Relaxed structures: In0.375Ga0.625As/In0.4375Al0.5625P on In0.25Ga0.75As(001)

Each layer is strained to the substrate's lattice, and an alloy is one quasirandom cell.

Bulk In0.4375Al0.5625P, strained in its (001) plane (9 Al, 7 In and 16 P atoms), relaxed in r2SCAN+rVV10:
32
Lattice="8.1459 0 0 0 8.1459 0 0 0 11.0206" pbc="T T T"
Al 4.105 4.101 0.743
In 8.108 4.109 0.743
In 8.111 8.109 0.745
Al 4.107 8.112 0.754
P 2.143 4.184 2.068
P 2.134 8.036 2.095
P 5.994 4.073 2.182
P 6.009 8.145 2.208
In 2.089 2.052 3.471
Al 6.062 2.052 3.48
Al 2.084 6.094 3.462
Al 6.062 6.093 3.472
P -0.001 6.01 4.683
P 8.039 2.135 4.794
P 4.074 6.108 4.821
P 4.188 2.036 4.934
Al 8.111 4.107 6.133
In 8.108 8.112 6.142
Al 4.101 4.104 6.151
Al 4.104 8.114 6.153
P 2.042 4.074 7.369
P 2.143 0.002 7.458
P 6.096 4.186 7.484
P 5.994 8.038 7.573
In 2.096 2.059 8.927
In 6.055 2.058 8.928
In 2.095 6.09 8.925
Al 6.062 6.093 8.928
P 8.042 6.109 10.216
P 0.003 2.036 10.332
P 4.19 6.097 10.421
P 4.076 2.042 10.536

A superlattice of the two layers (14 Al, 24 As, 15 Ga, 19 In and 24 P atoms), relaxed in r2SCAN:
96
Lattice="8.1459 0 0 0 8.1459 0 0 0 34.1473" pbc="T T T"
Ga 8.129 4.131 0.637
Ga 4.088 4.123 0.699
Ga 4.09 8.088 0.715
In 8.131 8.096 0.705
As 2.024 4.161 2.046
As 6.121 4.183 2.08
As 6.005 8.035 2.212
As 2.142 8.051 2.177
In 2.072 2.075 3.614
In 6.075 2.077 3.618
Ga 2.068 6.063 3.602
Ga 6.08 6.065 3.643
As 0.01 6.101 4.973
As 0.002 2.027 5.148
As 4.065 5.997 5.088
As 4.072 2.14 5.262
In 0.004 4.11 6.666
Ga 4.07 4.109 6.675
In 0.004 8.092 6.672
In 4.071 8.101 6.672
As 2.138 4.091 8.176
As 6.01 4.093 8.172
As 2.037 8.138 8.295
As 6.111 8.137 8.29
Ga 2.068 2.078 9.617
Ga 6.079 2.078 9.616
Ga 2.068 6.078 9.616
Ga 6.08 6.078 9.615
As 0.001 6.003 10.942
As 0.002 2.154 10.979
As 4.074 6.106 11.032
As 4.072 2.043 11.071
Ga 4.072 4.102 12.448
In 0.004 8.129 12.445
Ga 4.072 8.118 12.443
Ga 0.003 4.106 12.472
As 2.059 4.156 13.862
As 6.089 4.15 13.852
As 2.146 8.063 13.93
As 6.002 8.07 13.919
Ga 6.052 6.095 15.35
In 2.108 2.053 15.414
In 6.04 2.053 15.412
Ga 2.1 6.094 15.379
As 8.133 6.11 16.66
As 0.001 2.033 16.895
As 4.095 6.097 16.879
As 4.074 2.035 17.119
Al 4.088 4.126 18.384
In 8.121 4.143 18.371
Al 4.089 8.083 18.402
In 8.124 8.072 18.377
P 2.14 4.196 19.726
P 5.996 4.097 19.807
P 2.13 8.023 19.757
P 6.011 8.12 19.836
In 2.085 2.053 21.116
Al 6.061 2.053 21.097
Al 2.083 6.092 21.13
Al 6.062 6.091 21.127
P 8.142 6.009 22.343
P 8.03 2.135 22.432
P 4.076 6.107 22.479
P 4.194 2.035 22.568
Al 4.102 4.099 23.8
Al 8.108 4.102 23.782
Al 4.105 8.117 23.803
In 8.104 8.116 23.794
P 2.041 4.071 25.019
P 2.143 0.004 25.109
P 6.095 4.184 25.137
P 5.992 8.039 25.228
In 2.097 2.059 26.583
In 6.056 2.059 26.582
In 2.095 6.088 26.58
Al 6.062 6.092 26.581
P 8.04 6.106 27.876
P 0.002 2.037 27.989
P 4.193 6.095 28.079
P 4.078 2.044 28.191
Al 4.106 4.098 29.426
In 8.101 4.105 29.429
Al 4.109 8.115 29.431
In 8.105 8.111 29.424
P 2.143 4.181 30.746
P 2.136 8.037 30.765
P 6.005 0.007 30.895
P 5.988 4.065 30.879
In 2.089 2.047 32.148
Al 2.086 6.096 32.129
Al 6.061 6.097 32.147
Al 6.058 2.049 32.195
P 0.003 6.03 33.339
P 8.055 2.123 33.491
P 4.072 6.11 33.486
P 4.164 2.03 33.639
